Relaxed structures: Mg2SiGeP2As2

The P and As atoms of Mg2SiGeP2As2 were arranged in different patterns on the sites that they share. All patterns used one cell of 16 atoms with 8 of these sites, and the atoms and the lattice relaxed.

Mg2SiGeP2As2 (C2), C2 order with 67% unlike pairs, relaxed in HSE06 (VASP):
{"group": "C2", "cell": {"a": 8.235, "b": 10.638, "c": 5.79, "beta": 134.55}, "sites": [["As", "4c", 0.2434, 0.5031, 0.9656], ["Ge", "2a", 0, 0.8719, 0], ["Mg", "2a", 0, 0.3663, 0], ["Mg", "2b", 0, 0.1322, 0.5], ["P", "4c", 0.2102, 0.747, 0.4657], ["Si", "2b", 0, 0.6294, 0.5]]}

Mg2SiGeP2As2 (C2), C2 order with 67% unlike pairs, relaxed in PBEsol (GPAW):
{"group": "C2", "cell": {"a": 8.268, "b": 10.573, "c": 5.808, "beta": 134.49}, "sites": [["As", "4c", 0.2432, 0.5033, 0.9675], ["Ge", "2a", 0, 0.8726, 0], ["Mg", "2a", 0, 0.3646, 0], ["Mg", "2b", 0, 0.1335, 0.5], ["P", "4c", 0.2104, 0.7468, 0.4658], ["Si", "2b", 0, 0.6291, 0.5]]}

Mg2SiGeP2As2 (C2), C2 order with 67% unlike pairs, relaxed in r2SCAN (VASP):
{"group": "C2", "cell": {"a": 8.238, "b": 10.645, "c": 5.794, "beta": 134.55}, "sites": [["As", "4c", 0.2433, 0.5032, 0.9663], ["Ge", "2a", 0, 0.872, 0], ["Mg", "2a", 0, 0.3662, 0], ["Mg", "2b", 0, 0.1322, 0.5], ["P", "4c", 0.2107, 0.7469, 0.4663], ["Si", "2b", 0, 0.6293, 0.5]]}

Mg2SiGeP2As2 (P1), P1 order with 58% unlike pairs, relaxed in PBEsol (GPAW):
16
Lattice="2.9373 2.9489 -5.2949 2.9081 2.9246 5.2659 5.8235 -5.8851 -0.0026" pbc="T T T"
As 7.15 -2.986 -2.76
P 4.579 0.052 -2.74
Si 5.803 1.424 -1.423
Mg 8.746 -1.485 -1.334
As 4.393 -3.1 -0.168
P 1.426 0.202 -0.16
P 7.243 0.225 -0.152
P 4.408 2.672 -0.155
Mg 5.89 4.35 1.092
Mg 5.863 -1.429 1.18
Ge 2.904 1.437 1.164
Ge 8.709 1.484 1.189
As 7.436 -2.946 2.561
As 4.178 -0.054 2.585
Si 8.773 -1.512 3.844
Mg 5.825 1.554 3.801

Mg2SiGeP2As2 (P1), P1 order with 58% unlike pairs, relaxed in r2SCAN (VASP):
16
Lattice="2.9275 2.9362 -5.3308 2.8994 2.9125 5.3023 5.8053 -5.8605 -0.0024" pbc="T T T"
As 7.119 -2.972 -2.772
P 4.565 0.05 -2.754
Mg 8.721 -1.475 -1.36
Si 5.786 1.42 -1.434
As 4.381 -3.092 -0.162
P 1.423 0.202 -0.158
P 7.219 0.224 -0.154
P 4.396 2.665 -0.158
Mg 5.866 4.338 1.116
Mg 5.845 -1.426 1.188
Ge 2.899 1.433 1.166
Ge 8.677 1.477 1.199
As 7.421 -2.93 2.573
As 4.164 -0.055 2.593
Mg 5.806 1.536 3.831
Si 8.745 -1.509 3.875

Mg2SiGeP2As2 (C2), C2 order with 50% unlike pairs, relaxed in HSE06 (VASP):
{"group": "C2", "cell": {"a": 8.25, "b": 10.634, "c": 8.248, "beta": 90.01}, "sites": [["As", "4c", 0.0128, 0.6136, 0.2282], ["As", "4c", 0.233, 0.8681, 0.4883], ["Ge", "4c", 0.2437, 0.2395, 0.7537], ["Mg", "2a", 0, 0.9842, 0], ["Mg", "2b", 0, 0.4948, 0.5], ["Mg", "4c", 0.2422, 0.2393, 0.2432], ["P", "4c", 0.0152, 0.1095, 0.7313], ["P", "4c", 0.2267, 0.3667, 0.9839], ["Si", "2a", 0, 0.4834, 0], ["Si", "2b", 0, 0.9954, 0.5]]}

Mg2SiGeP2As2 (C2), C2 order with 50% unlike pairs, relaxed in PBEsol (GPAW):
{"group": "C2", "cell": {"a": 8.283, "b": 10.568, "c": 8.283, "beta": 90.01}, "sites": [["As", "4c", 0.0119, 0.6143, 0.2284], ["As", "4c", 0.2339, 0.8681, 0.4891], ["Ge", "4c", 0.2435, 0.2394, 0.7535], ["Mg", "2a", 0, 0.9832, 0], ["Mg", "2b", 0, 0.4959, 0.5], ["Mg", "4c", 0.2408, 0.2393, 0.2424], ["P", "4c", 0.0151, 0.1083, 0.732], ["P", "4c", 0.2269, 0.3672, 0.984], ["Si", "2a", 0, 0.4838, 0], ["Si", "2b", 0, 0.9949, 0.5]]}

Mg2SiGeP2As2 (C2), C2 order with 50% unlike pairs, relaxed in r2SCAN (VASP):
{"group": "C2", "cell": {"a": 8.253, "b": 10.638, "c": 8.253, "beta": 90.01}, "sites": [["As", "4c", 0.0122, 0.6134, 0.2286], ["As", "4c", 0.2333, 0.8682, 0.4886], ["Ge", "4c", 0.244, 0.2394, 0.7538], ["Mg", "2a", 0, 0.9845, 0], ["Mg", "2b", 0, 0.4946, 0.5], ["Mg", "4c", 0.2421, 0.2394, 0.2432], ["P", "4c", 0.015, 0.1094, 0.7314], ["P", "4c", 0.2269, 0.3668, 0.9842], ["Si", "2a", 0, 0.4834, 0], ["Si", "2b", 0, 0.9954, 0.5]]}

Mg2SiGeP2As2 (P1), P1 order with 50% unlike pairs, relaxed in HSE06 (VASP):
16
Lattice="2.9225 2.9144 -5.3185 2.9197 2.9113 5.3153 5.8235 -5.8404 0.0002" pbc="T T T"
As 7.115 -2.967 -2.722
As 4.545 0.021 -2.748
Mg 8.787 -1.425 -1.48
Si 5.845 1.485 -1.478
P 4.411 -3.155 -0.153
As 7.245 0.162 -0.154
P 1.433 0.224 -0.14
As 4.407 2.746 -0.136
Mg 5.793 -1.511 1.248
Ge 2.892 1.449 1.243
Ge 8.78 1.45 1.187
Mg 5.878 4.414 1.18
P 7.513 -2.883 2.585
P 4.148 -0.035 2.564
Si 8.735 -1.502 3.908
Mg 5.797 1.407 3.908

Mg2SiGeP2As2 (P1), P1 order with 50% unlike pairs, relaxed in PBEsol (GPAW):
16
Lattice="2.9343 2.9261 -5.2866 2.9311 2.9226 5.283 5.8477 -5.8645 0.0002" pbc="T T T"
As 7.151 -2.978 -2.7
As 4.552 0.017 -2.727
Mg 8.828 -1.425 -1.477
Si 5.868 1.489 -1.47
P 4.429 -3.166 -0.153
As 7.271 0.152 -0.155
P 1.443 0.222 -0.145
As 4.426 2.766 -0.139
Mg 5.811 -1.522 1.245
Ge 2.908 1.458 1.233
Ge 8.811 1.452 1.181
Mg 5.906 4.438 1.171
P 4.17 -0.038 2.549
P 7.542 -2.891 2.568
Si 8.771 -1.509 3.885
Mg 5.816 1.404 3.891

Mg2SiGeP2As2 (P1), P1 order with 50% unlike pairs, relaxed in r2SCAN (VASP):
16
Lattice="2.9238 2.9153 -5.3207 2.9208 2.9126 5.3176 5.8271 -5.8437 -0.0001" pbc="T T T"
As 7.123 -2.97 -2.723
As 4.543 0.019 -2.748
Mg 8.79 -1.427 -1.481
Si 5.848 1.483 -1.479
P 4.415 -3.154 -0.154
As 7.249 0.157 -0.155
P 1.433 0.221 -0.142
As 4.41 2.752 -0.139
Ge 2.895 1.452 1.243
Ge 8.784 1.45 1.187
Mg 5.881 4.416 1.181
Mg 5.796 -1.511 1.25
P 7.514 -2.884 2.588
P 4.152 -0.037 2.566
Si 8.739 -1.504 3.909
Mg 5.799 1.406 3.911
